Relaxed point defects in La2TiVO6 (P21/c)

Each is one defect in a periodic cell, named by the atoms that it adds and removes. Nearby atoms may have rearranged, and its site needn't be the most stable one. Unless it was free, the lattice is the bulk crystal's, which may come from another functional.

One O vacancy (La16O47Ti8V8, net moment 0.2 μB), relaxed in r2SCAN:
79
Lattice="7.815 -5.5617 5.5715 -7.815 -5.5617 -5.5715 15.6941 22.2469 -0.0635" pbc="T T T"
O 8.162 15.146 -4.07
O 0.342 4.014 -4.05
La -1.962 -2.84 -2.961
La 5.821 8.301 -3.021
O 1.921 0.383 -2.864
O 9.764 11.453 -2.941
O -1.893 -0.389 -2.781
Ti 0.017 0.004 -2.809
V 3.936 5.564 -2.812
Ti 7.852 11.115 -2.831
V 11.782 16.685 -2.839
O 5.94 10.755 -2.748
La 9.902 13.901 -2.657
La 2.072 2.826 -2.572
O 4.19 7.23 -1.666
O 12.048 12.713 -1.718
O 12.067 18.291 -1.684
O 4.186 1.662 -1.619
O 7.541 7.105 -1.585
O -0.269 -4.052 -1.523
O 0.303 -6.827 -1.254
O 0.287 -1.245 -1.254
O 8.16 4.313 -1.278
O 8.158 9.881 -1.281
O 11.483 9.931 -1.26
O 3.633 -1.123 -1.156
O 3.629 4.431 -1.163
O 11.49 15.528 -1.223
La 13.634 11.16 -0.287
La 5.788 0.071 -0.207
La 5.761 5.57 -0.177
La 13.655 16.711 -0.243
O 9.75 7.956 -0.11
V 11.764 8.33 -0.055
O 9.756 13.504 -0.107
V 11.764 13.887 -0.06
O 1.903 -3.115 -0.046
V 3.918 -2.756 -0.014
O 5.937 -2.377 0.038
O 1.907 2.444 0.031
Ti 7.851 2.777 -0.035
Ti 7.841 8.337 -0.035
O 13.776 8.718 -0.012
Ti 15.682 13.896 -0.049
O 13.773 14.263 -0.022
Ti 15.684 19.477 -0.05
La 1.989 -5.554 0.137
V 3.917 2.879 0.109
O 5.948 3.13 0.052
La 9.896 11.06 0.147
La 2.019 -0.017 0.206
La 9.88 5.523 0.153
O 4.181 -4.37 1.138
O 12.046 6.702 1.118
O 12.044 12.253 1.1
O 4.188 1.164 1.192
O 7.549 1.232 1.227
O 7.532 6.804 1.213
O 15.361 12.347 1.184
O 15.372 17.934 1.196
O 8.168 4.018 1.518
O 15.932 15.139 1.496
O 3.624 -1.611 1.632
O 11.484 3.926 1.593
O 11.473 9.481 1.593
La 5.78 -2.836 2.587
La 13.616 8.296 2.564
V 3.897 -5.667 2.671
O 9.74 0.37 2.715
O 17.574 11.518 2.682
O 5.924 -0.387 2.836
Ti 7.839 -0.02 2.765
V 11.744 5.571 2.768
O 13.759 10.738 2.823
Ti 15.658 11.117 2.755
La 17.717 13.953 2.914
La 9.872 2.825 2.959
O 7.537 -4.034 4.025
O 15.378 7.099 3.983
